Relaxed surfaces of Ba4Zr4Al14Te (P2/m)

Miller indices refer to the conventional cell with roughly a = 9.1 Å, b = 5.2 Å, c = 12.8 Å, beta = 90.2°. A slab's termination, or an adsorbate's site, needn't be the most stable one. Unless it was free, the lattice is the bulk crystal's, which may come from another functional.

A (001) slab (28 Al, 8 Ba, 2 Te and 8 Zr atoms), relaxed in PBEsol:
46
Lattice="9.071 0 0 0 10.4684 0 0 0 28.7093" pbc="T T F"
Te 9.055 0 8.112
Ba 6.232 0 9.826
Ba 1.405 2.444 9.817
Ba 1.405 8.025 9.817
Ba 6.063 5.234 9.934
Al 3.772 1.275 12.226
Al 6.081 2.616 12.223
Al 3.762 3.945 12.203
Al 8.301 3.895 12.176
Al 1.539 5.234 12.182
Al 3.762 6.523 12.203
Al 8.301 6.573 12.176
Al 6.081 7.852 12.223
Al 3.772 9.193 12.226
Al 1.544 0 12.319
Al 8.3 1.33 12.333
Al 8.3 9.138 12.333
Zr 1.517 2.621 13.742
Zr 6.046 5.234 13.734
Zr 1.517 7.848 13.742
Zr 6.046 0 13.776
Al 9.059 5.234 14.277
Al 0.012 0 14.432
Al 4.536 2.617 14.355
Al 4.536 7.851 14.355
Zr 3.025 5.234 14.933
Zr 3.025 0 14.975
Zr 7.554 2.613 14.968
Zr 7.554 7.855 14.968
Al 0.771 3.904 16.377
Al 7.527 5.234 16.39
Al 0.771 6.564 16.377
Al 7.532 0 16.527
Al 0.77 1.339 16.533
Al 5.309 1.289 16.506
Al 2.99 2.618 16.487
Al 5.299 3.959 16.484
Al 5.299 6.51 16.484
Al 2.99 7.85 16.487
Al 0.77 9.129 16.533
Al 5.309 9.18 16.506
Ba 3.008 0 18.776
Ba 7.666 2.79 18.893
Ba 2.839 5.234 18.884
Ba 7.666 7.678 18.893
Te 0.016 5.234 20.598

A (111) slab (42 Al, 12 Ba, 3 Te and 12 Zr atoms), relaxed in PBEsol with the first 33 atoms held:
69
Lattice="10.4728 0 0 2.6423 13.6772 0 0 0 28.6158" pbc="T T F"
Al 1.337 2.224 12.121
Al 9.141 2.238 12.127
Al 3.9 2.271 12.136
Al 6.571 2.275 12.136
Al 0 0 12.158
Al 5.236 0 12.158
Al 3.975 11.439 12.189
Al 6.544 11.403 12.179
Al 9.215 11.406 12.18
Al 11.778 11.453 12.195
Ba 2.545 8.358 13.438
Ba 7.979 8.36 13.559
Zr 2.626 0.068 13.787
Zr 7.851 0.076 13.783
Al 5.236 1.51 14.32
Al 10.475 1.46 14.304
Te 10.486 6.09 14.297
Al 5.263 10.669 14.275
Al 10.497 10.719 14.291
Zr 2.648 12.103 14.812
Zr 7.873 12.112 14.807
Ba 2.52 3.82 15.035
Ba 7.954 3.822 15.157
Al 6.525 0.741 16.406
Al 9.194 0.727 16.4
Al 1.284 0.773 16.415
Al 3.955 0.777 16.415
Al 5.263 12.18 16.437
Al 10.499 12.18 16.437
Al 3.928 9.905 16.458
Al 6.599 9.909 16.459
Al 11.832 9.941 16.468
Al 9.162 9.955 16.474
Al 11.797 13.234 7.94
Al 3.964 13.283 7.948
Al 6.562 13.213 7.955
Al 9.195 13.175 7.954
Ba 5.044 10.028 9.147
Ba 10.692 10.033 9.129
Zr 5.257 1.533 9.704
Zr 10.45 1.578 9.701
Al 2.614 2.665 9.7
Al 7.853 2.849 9.807
Al 7.877 12.157 9.934
Al 2.637 12.276 9.946
Te 2.614 7.623 10.042
Ba 5.004 5.141 10.504
Zr 5.268 13.574 10.607
Zr 10.488 13.605 10.598
Ba 10.669 5.214 10.838
Ba 10.332 6.849 17.669
Ba 5.463 6.871 17.902
Zr 2.651 12.237 17.963
Zr 7.874 12.255 17.972
Te 7.899 4.532 18.546
Al 2.634 8.888 18.518
Al 7.897 9.123 18.597
Al 10.505 13.565 18.648
Al 2.618 0 18.651
Zr 5.278 10.64 19.011
Zr 10.495 10.592 19.026
Ba 5.44 2.184 19.405
Ba 10.286 2.139 19.464
Al 2.678 10.462 20.454
Al 7.859 10.532 20.619
Al 3.959 12.719 20.703
Al 9.209 12.734 20.73
Al 11.804 12.667 20.732
Al 6.565 12.771 20.706

A (001) slab (14 Al, 4 Ba, 1 Te and 4 Zr atoms), relaxed in PBEsol with the first 12 atoms held:
23
Lattice="5.2342 0 0 0 9.071 0 0 0 26.8526" pbc="T T F"
Al 1.282 3.765 12.215
Al 3.952 3.765 12.215
Al 2.617 6.078 12.219
Al 0 1.538 12.252
Al 1.335 8.298 12.267
Al 3.899 8.298 12.267
Zr 2.617 1.517 13.746
Zr 0 6.039 13.752
Al 0 0 14.355
Al 2.617 4.536 14.355
Zr 0 3.032 14.957
Zr 2.617 7.554 14.963
Te 0 9.025 8.357
Ba 2.617 1.385 9.674
Ba 0 6.152 9.802
Al 1.33 0.767 16.481
Al 3.904 0.767 16.481
Al 2.617 2.99 16.475
Al 1.283 5.305 16.484
Al 3.951 5.305 16.484
Al 0 7.535 16.479
Ba 0 3.016 18.795
Ba 2.617 7.561 18.795

A (11-1) slab (42 Al, 12 Ba, 3 Te and 12 Zr atoms), relaxed in PBEsol with the first 29 atoms held:
69
Lattice="10.4728 0 0 -2.5897 13.6873 0 0 0 28.9125" pbc="T T F"
Ba -0.096 6.287 12.176
Al 2.62 1.507 12.318
Al 7.857 1.507 12.318
Ba 5.338 6.364 12.269
Ba 7.786 10.336 12.367
Ba 2.747 10.414 12.461
Al 2.62 4.037 13.061
Al 7.86 3.988 13.08
Zr 0.011 2.579 13.547
Zr 5.235 2.582 13.539
Al 3.93 13.481 13.738
Al 6.6 13.467 13.742
Al -1.304 13.432 13.757
Al 1.367 13.436 13.755
Te 5.254 9.104 14.456
Al 3.909 4.741 15.17
Al 6.578 4.726 15.175
Al 1.339 4.775 15.155
Al 9.141 4.772 15.157
Zr 2.614 1.941 15.365
Zr 7.863 1.938 15.374
Al 5.238 0.532 15.833
Al 0.005 0.483 15.851
Ba 7.761 7.794 16.452
Ba 2.722 7.871 16.545
Al 0.004 3.013 16.594
Al 5.241 3.013 16.594
Ba 5.17 11.843 16.643
Ba 0.131 11.92 16.737
Ba 2.8 4.241 7.827
Al 0.039 0.223 8.056
Ba 7.771 4.892 8.285
Al 5.26 1.977 8.652
Al -0.033 2.663 8.654
Al -1.243 12.059 9.318
Al 6.544 12.078 9.283
Al 3.932 12.174 9.35
Zr 2.537 1.083 9.385
Zr 7.968 1.135 9.354
Al 1.363 12.113 9.399
Te 7.851 7.503 10.356
Al 6.494 3.133 10.832
Al 3.977 3.187 10.803
Al 9.205 3.208 10.913
Al 1.301 3.257 10.855
Zr 5.236 0.41 11.176
Zr 0.003 0.482 11.157
Al 0.024 12.626 11.539
Al 5.278 12.682 11.495
Al 5.251 5.531 17.416
Al -0.001 5.577 17.378
Zr 2.614 4.118 17.72
Zr 7.867 4.017 17.752
Al 6.589 1.294 17.998
Al 9.161 1.244 18.063
Al 1.367 1.353 18.114
Al 3.875 1.397 18.088
Te 2.649 10.702 18.549
Zr -0.084 3.434 19.522
Zr 5.365 3.387 19.566
Al 1.339 6.041 19.556
Al 3.908 5.967 19.604
Al 6.519 6.158 19.599
Al 9.199 6.18 19.572
Al 7.824 1.86 20.26
Al 2.65 2.621 20.263
Ba 2.57 13.314 20.62
Al 7.898 4.309 20.825
Ba 0.211 0.341 21.122

A (310) slab (70 Al, 20 Ba, 5 Te and 20 Zr atoms), relaxed in PBEsol:
115
Lattice="12.9094 0 0 -0.0214 18.1343 0 0 0 28.8478" pbc="T T F"
Al 1.665 5.089 7.834
Al 10.944 3.991 7.899
Al 11.044 13.042 7.877
Al 1.913 14.171 7.891
Ba 4.148 3.018 8.91
Al 1.977 7.429 9.015
Al 10.829 10.699 9.05
Al 12.873 -0.001 9.146
Al 10.755 1.611 9.083
Ba 8.431 6.372 9.066
Al 12.86 9.067 9.101
Al 2.079 16.544 9.057
Ba 4.538 11.918 9.244
Ba 8.515 15.013 9.19
Zr 0.461 3.019 9.309
Zr 12.239 6.055 9.33
Zr 0.577 12.096 9.292
Zr 12.357 15.113 9.29
Te 6.447 9.087 9.437
Al 2.067 0.719 10.433
Al 2.019 5.292 10.417
Al 2.03 9.761 10.416
Al 10.74 17.413 10.432
Al 10.682 3.784 10.477
Al 10.817 8.387 10.478
Al 10.841 12.835 10.455
Al 2.121 14.369 10.457
Ba 4.482 7.485 11.58
Te 6.445 13.666 11.642
Ba 8.341 10.712 11.667
Zr 12.265 1.526 11.844
Al 2.097 2.981 11.767
Al 12.839 4.531 11.824
Al 10.713 6.118 11.814
Zr 0.562 7.542 11.836
Zr 12.282 10.59 11.844
Al 2.084 12.018 11.769
Al 0.009 13.608 11.804
Al 10.811 15.161 11.783
Zr 0.593 16.619 11.836
Ba 8.357 1.507 11.873
Ba 4.523 16.578 11.854
Al 2.111 9.795 13.04
Al 2.081 0.77 13.064
Al 2.084 5.285 13.117
Al 10.742 8.332 13.098
Al 10.822 12.85 13.145
Al 2.102 14.363 13.125
Al 10.8 17.377 13.066
Al 10.717 3.778 13.155
Ba 4.552 12.147 14.244
Ba 8.308 15.163 14.3
Al 0 0 14.424
Te 6.455 0 14.424
Al 10.815 1.548 14.431
Zr 0.597 3.026 14.419
Zr 12.255 6.049 14.427
Al 2.112 7.498 14.404
Al -0.011 9.067 14.424
Al 10.776 10.637 14.443
Zr 0.633 12.086 14.421
Zr 12.291 15.109 14.429
Al 2.073 16.586 14.417
Ba 4.58 2.972 14.548
Ba 8.336 5.988 14.603
Al 10.786 3.771 15.723
Al 2.066 5.284 15.703
Al 2.146 9.802 15.749
Al 10.804 12.849 15.731
Al 2.171 14.357 15.693
Al 2.088 0.757 15.782
Al 10.777 8.339 15.808
Al 10.807 17.365 15.784
Zr 12.295 1.516 17.012
Ba 8.365 1.556 16.994
Al 12.879 4.527 17.044
Zr 0.606 7.544 17.004
Zr 12.326 10.592 17.012
Al 2.175 12.016 17.034
Al 0.049 13.604 17.024
Zr 0.623 16.608 17.004
Ba 4.531 16.628 16.975
Al 2.077 2.973 17.065
Al 10.804 6.117 17.079
Al 10.791 15.153 17.081
Te 6.443 4.468 17.206
Ba 4.547 7.422 17.181
Ba 8.406 10.649 17.268
Al 2.148 0.721 18.416
Al 10.767 3.766 18.391
Al 2.047 5.3 18.393
Al 10.858 8.373 18.432
Al 2.071 9.747 18.37
Al 10.869 12.843 18.43
Al 2.206 14.35 18.371
Al 10.821 17.416 18.415
Te 6.441 9.047 19.411
Zr 0.649 12.079 19.518
Zr 12.427 15.116 19.539
Zr 0.531 3.021 19.557
Zr 12.311 6.038 19.556
Ba 8.35 6.216 19.603
Al 0.036 0.001 19.702
Ba 4.373 3.121 19.658
Al 0.028 9.067 19.747
Al 10.809 1.591 19.791
Al 2.059 7.435 19.798
Al 10.911 10.705 19.833
Ba 4.457 11.762 19.782
Al 2.133 16.524 19.765
Ba 8.74 15.116 19.938
Al 1.944 14.143 20.948
Al 10.975 3.963 20.956
Al 1.844 5.092 20.971
Al 11.223 13.046 21.014

A (011) slab (42 Al, 12 Ba, 3 Te and 12 Zr atoms), relaxed in PBEsol with the first 36 atoms held:
69
Lattice="9.071 0 0 0.0304 13.9301 0 0 0 31.8909" pbc="T T F"
Te 0.015 5.982 12.317
Al 4.566 12.947 12.317
Zr 7.584 13.511 12.546
Al 8.328 10.531 12.721
Al 3.795 10.462 12.751
Ba 6.192 7.741 13.031
Al 2.993 0.996 13.12
Ba 7.673 3.278 14.045
Al 1.569 10.015 13.953
Al 0.773 0.469 14.29
Al 5.306 0.498 14.359
Zr 6.069 11.405 14.516
Al 0.03 11.963 14.743
Zr 3.063 12.522 14.969
Al 3.795 9.499 15.126
Al 8.328 9.527 15.195
Ba 1.428 6.719 15.44
Al 7.563 13.912 15.532
Al 6.108 9 16.365
Ba 2.91 2.255 16.454
Al 5.336 13.465 16.734
Al 0.804 13.396 16.764
Zr 1.547 10.416 16.939
Te 0.015 4.015 17.168
Al 4.566 10.98 17.168
Zr 7.584 11.544 17.397
Al 3.795 8.495 17.601
Al 8.328 8.564 17.572
Ba 6.192 5.775 17.881
Al 3.023 12.96 17.97
Al 1.569 8.048 18.803
Ba 7.673 1.311 18.895
Al 0.804 12.433 19.14
Al 5.336 12.461 19.209
Zr 6.069 9.438 19.367
Al 0.03 9.997 19.593
Al 3.976 12.773 7.99
Ba 6.147 10.222 8.083
Al 1.628 12.043 8.978
Al 5.072 2.254 9.414
Al 9.063 0.028 9.802
Zr 6.058 13.384 9.8
Zr 3.018 0.484 10.232
Al 3.788 11.465 10.254
Al 8.391 11.528 10.274
Al 7.454 1.97 10.551
Ba 1.424 8.759 10.708
Ba 2.798 4.108 11.504
Al 6.125 10.984 11.493
Al 0.712 1.411 11.835
Al 5.304 1.526 11.89
Zr 1.541 12.372 12.121
Zr 3.052 10.564 19.774
Al 3.824 7.469 20.046
Al 8.306 7.563 20.056
Ba 1.266 4.782 20.407
Al 7.54 11.936 20.385
Al 6.158 7.016 21.34
Ba 2.93 0.168 21.396
Al 0.828 11.404 21.611
Zr 1.54 8.512 21.685
Al 5.285 11.441 21.667
Te 0.127 1.936 21.868
Al 4.549 8.989 21.997
Zr 7.572 9.606 22.134
Al 8.496 6.863 22.549
Al 2.963 10.858 22.929
Ba 7.879 13.282 23.532
Al 0.595 10.257 23.916

A (21-3) slab (56 Al, 16 Ba, 4 Te and 16 Zr atoms), relaxed in PBEsol with the first 43 atoms held:
92
Lattice="13.8517 0 0 2.0045 16.5186 0 0 0 28.2678" pbc="T T F"
Al 5.438 6.818 11.945
Al 12.402 6.836 11.883
Zr 8.912 3.447 12.044
Al 5.94 4.277 12.107
Zr 2.969 5.107 12.171
Al 6.443 1.736 12.27
Al 13.33 1.718 12.332
Ba 12.943 10.419 12.431
Al 0.977 7.333 12.566
Al 2.002 2.266 13.012
Ba 6.039 15.863 13.231
Al 3.5 7.866 13.257
Al 10.384 7.928 13.25
Zr 13.851 4.515 13.371
Al 10.888 5.346 13.447
Te 11.891 13.606 13.447
Zr 7.926 6.178 13.523
Al 4.425 2.827 13.636
Al 11.393 2.765 13.643
Ba 3.89 11.348 13.662
Al 5.922 8.427 13.882
Al 6.948 3.359 14.328
Ba 8.834 0.274 14.462
Al 1.482 8.957 14.624
Al 8.446 8.975 14.562
Zr 4.956 5.586 14.723
Al 1.985 6.416 14.786
Zr 12.865 7.245 14.85
Al 2.487 3.874 14.948
Al 9.375 3.856 15.01
Ba 8.987 12.558 15.11
Al 10.873 9.472 15.245
Al 11.898 4.404 15.691
Ba 13.931 1.483 15.91
Al 13.396 10.005 15.936
Al 6.428 10.066 15.929
Zr 9.895 6.654 16.05
Al 6.933 7.485 16.126
Te 7.935 15.744 16.126
Zr 3.97 8.316 16.201
Al 7.437 4.904 16.322
Al 14.321 4.965 16.315
Ba 13.786 13.487 16.341
Al 11.52 3.616 7.899
Ba 11.875 6.968 8.425
Al 13.896 4.123 8.482
Al 9.436 4.642 9.158
Al 2.488 4.73 9.158
Al 9.987 2.159 9.371
Zr 12.797 1.405 9.51
Al 12.551 16.071 9.636
Zr 6.979 2.953 9.652
Al 4.912 4.975 9.783
Ba 2.923 8.294 9.869
Al 5.804 0.195 10.286
Al 7.422 5.714 10.439
Al 14.343 5.761 10.585
Ba 10.025 13.945 10.638
Al 8.357 0.693 10.817
Zr 3.975 2.374 10.835
Al 1.005 3.19 10.778
Al 1.51 0.534 10.947
Zr 11.92 4.04 10.927
Te 1.956 11.399 10.909
Ba 7.904 9.174 11.116
Al 9.866 6.254 11.17
Al 10.872 1.244 11.649
Ba 14.844 14.625 11.689
Al 2.006 10.529 16.558
Al 3.027 5.54 17.021
Ba 4.884 2.378 17.116
Zr 0.95 7.702 17.329
Zr 8.895 9.39 17.382
Al 4.537 11.186 17.388
Al 11.382 11.191 17.353
Al 11.86 8.559 17.496
Al 12.375 5.987 17.666
Al 5.457 6.041 17.808
Ba 5.176 14.604 17.917
Al 7.097 11.496 18.003
Ba 9.853 3.774 18.48
Al 7.966 6.811 18.458
Al 2.32 12.302 18.482
Te 2.063 1.289 18.635
Zr 5.899 8.826 18.56
Zr 13.962 10.359 18.725
Al 2.921 9.64 18.83
Al 3.437 7.123 19.061
Al 10.369 7.081 19.12
Ba 1.151 4.484 19.687
Al 12.848 7.562 19.777
Al 1.371 8.171 20.296

A (310) slab (70 Al, 20 Ba, 5 Te and 20 Zr atoms), relaxed in PBEsol:
115
Lattice="12.9094 0 0 -0.0214 18.1343 0 0 0 31.2935" pbc="T T F"
Ba 8.508 1.431 8.091
Al 10.875 3.961 9.075
Al 1.888 5.132 9.113
Al 10.651 17.258 9.11
Al 10.952 13.023 9.154
Al 10.935 1.581 10.257
Al 2.039 7.484 10.278
Al 10.725 10.663 10.337
Al 0.008 18.06 10.331
Te 6.452 0.126 10.38
Ba 8.468 5.969 10.443
Al 12.832 9.051 10.384
Ba 8.343 15.278 10.416
Al 2.067 16.559 10.431
Ba 4.48 2.989 10.523
Zr 0.557 3.075 10.512
Zr 12.311 6.045 10.529
Zr 0.406 12.007 10.53
Zr 12.237 15.153 10.545
Al 1.976 14.312 11.497
Al 2.065 0.754 11.65
Al 2.04 9.765 11.638
Al 10.782 3.747 11.668
Al 2.066 5.318 11.683
Al 10.716 8.351 11.686
Al 10.718 12.852 11.718
Al 10.846 17.399 11.759
Ba 4.514 16.721 12.818
Ba 8.349 1.585 12.865
Te 6.455 4.597 12.901
Al 2.151 12.047 12.89
Al 2.043 2.974 13.003
Al 12.866 4.538 13.027
Al 10.772 6.093 13.021
Al 12.878 13.601 13.046
Zr 12.294 1.512 13.062
Zr 0.561 7.548 13.073
Ba 4.496 7.494 13.074
Ba 8.376 10.575 13.131
Zr 12.282 10.611 13.058
Al 10.746 15.159 13.081
Zr 0.552 16.611 13.087
Al 2.118 0.758 14.265
Al 2.064 5.294 14.348
Al 10.801 8.314 14.31
Al 2.097 9.843 14.258
Al 2.158 14.362 14.281
Al 10.721 17.372 14.349
Al 10.779 3.77 14.388
Al 10.742 12.845 14.39
Ba 4.558 3.072 15.451
Ba 8.315 6.101 15.521
Zr 0.59 3.024 15.629
Al 2.08 7.517 15.63
Al 0 9.065 15.647
Te 6.455 9.065 15.647
Zr 0.65 12.088 15.631
Al 2.14 16.575 15.61
Al -0.011 18.132 15.647
Al 10.769 1.555 15.684
Zr 12.259 6.042 15.662
Al 10.829 10.612 15.663
Zr 12.32 15.105 15.664
Ba 4.594 12.028 15.772
Ba 8.351 15.057 15.842
Al 2.188 0.758 16.945
Al 2.167 5.284 16.904
Al 10.845 12.835 16.946
Al 2.13 14.359 16.906
Al 10.751 3.767 17.012
Al 10.813 8.286 17.036
Al 2.109 9.815 16.983
Al 10.792 17.371 17.029
Zr 12.357 1.518 18.207
Al 2.163 2.97 18.212
Al 0.031 4.528 18.248
Zr 0.627 7.518 18.236
Ba 4.533 7.554 18.163
Ba 8.414 10.635 18.219
Zr 12.348 10.581 18.221
Zr 0.615 16.617 18.231
Al 2.137 12.036 18.273
Al 0.043 13.591 18.267
Al 10.867 15.155 18.29
Al 10.758 6.082 18.403
Te 6.454 13.532 18.392
Ba 4.56 16.544 18.428
Ba 8.395 1.408 18.475
Al 2.063 0.73 19.535
Al 2.192 5.277 19.576
Al 2.193 9.778 19.608
Al 10.843 12.812 19.61
Al 2.127 14.382 19.626
Al 10.845 17.376 19.644
Al 10.87 8.364 19.655
Al 10.933 3.818 19.797
Zr 0.673 2.976 20.748
Zr 12.503 6.122 20.763
Zr 0.598 12.084 20.764
Ba 8.429 15.14 20.771
Zr 12.353 15.054 20.781
Al 10.842 1.57 20.862
Ba 4.566 2.851 20.877
Al 0.078 9.078 20.909
Ba 4.442 12.16 20.85
Te 6.457 18.003 20.914
Al 12.902 0.069 20.963
Al 2.184 7.466 20.957
Al 10.87 10.645 21.015
Al 1.974 16.548 21.036
Al 1.957 5.106 22.14
Al 2.258 0.872 22.184
Al 11.021 12.998 22.18
Al 2.034 14.168 22.219
Ba 4.402 16.698 23.202

A (212) slab (56 Al, 16 Ba, 4 Te and 16 Zr atoms), relaxed in PBEsol with the first 41 atoms held:
92
Lattice="13.8517 0 0 -5.9204 14.6059 0 0 0 29.4036" pbc="T T F"
Al 3.453 2.766 12.423
Al 10.417 2.83 12.415
Al -0.468 12.594 12.413
Zr -2.949 14.333 12.401
Zr 5.942 1.064 12.465
Al 6.416 12.626 12.467
Ba 1.062 5.36 12.889
Al 12.844 2.402 13.143
Al 0 0 13.187
Te 3.966 7.303 13.187
Al -4.913 12.204 13.231
Ba 6.869 9.246 13.485
Al 1.515 1.98 13.907
Zr 1.99 13.542 13.909
Zr 10.88 0.273 13.973
Al 8.399 2.012 13.961
Al -2.486 11.776 13.959
Al 4.478 11.84 13.951
Ba 5.861 4.601 14.232
Al 3.938 1.632 14.671
Al 0.038 11.371 14.733
Al -0.972 13.804 14.702
Ba -1.886 8.401 15.171
Al 6.462 1.226 15.445
Al -4.423 10.991 15.443
Zr 6.947 12.73 15.43
Al 13.349 1.162 15.453
Al 2.46 11.022 15.496
Zr -3.935 14.066 15.494
Ba 10.958 3.756 15.919
Al 8.889 0.798 16.173
Te 0.01 5.7 16.217
Al 3.976 13.002 16.217
Al 4.983 10.601 16.261
Ba 2.913 7.643 16.514
Al 11.411 0.377 16.937
Zr -1.966 11.939 16.939
Al 4.443 0.408 16.99
Al 0.522 10.237 16.98
Al 7.41 10.173 16.989
Zr 1.004 13.275 17.003
Al 11.666 1.366 8.186
Al 0.02 0.213 8.743
Ba 6.195 11.771 9.098
Al 7.474 4.291 9.274
Al -3.481 14.211 9.347
Al 3.599 14.512 9.288
Zr 6.962 1.356 9.538
Zr 9.749 2.698 9.614
Ba 5.169 6.813 9.988
Al 3.922 1.587 10.145
Al -0.998 13.831 10.138
Al 2.838 4.128 10.214
Te 7.878 8.895 10.186
Al 12.4 3.328 10.538
Ba -3.124 10.896 10.552
Al 5.435 3.595 10.745
Al 1.466 13.406 10.81
Al -5.383 13.492 10.909
Zr 11.877 0.467 10.994
Zr 1.062 1.851 11.024
Ba 9.885 6.109 10.957
Al 3.994 12.947 11.605
Al 8.893 0.791 11.693
Al 7.831 3.256 11.661
Ba 2.043 10.046 12.182
Ba 1.916 2.95 17.216
Al -4.925 12.218 17.716
Al -0.021 0.066 17.777
Al -3.885 9.768 17.785
Ba 8.085 6.835 18.422
Zr 5.972 12.476 18.406
Al 5.463 9.252 18.453
Zr 2.961 11.088 18.474
Al 3.463 14.095 18.511
Al -3.397 14.217 18.577
Al -1.491 9.427 18.711
Ba 7.117 2.102 18.848
Te 9.982 4.059 19.234
Al 1.111 8.868 19.22
Al 0.062 11.422 19.267
Al -0.94 13.78 19.261
Ba -1.228 6.217 19.435
Zr 7.892 10.393 19.82
Zr -2.968 11.662 19.878
Al 1.53 13.439 20.044
Al 8.418 13.237 20.099
Al 10.257 8.8 20.189
Ba 11.623 1.18 20.369
Al 4.948 10.353 20.638
Al 3.899 12.749 20.745
Al 6.381 12.358 21.348
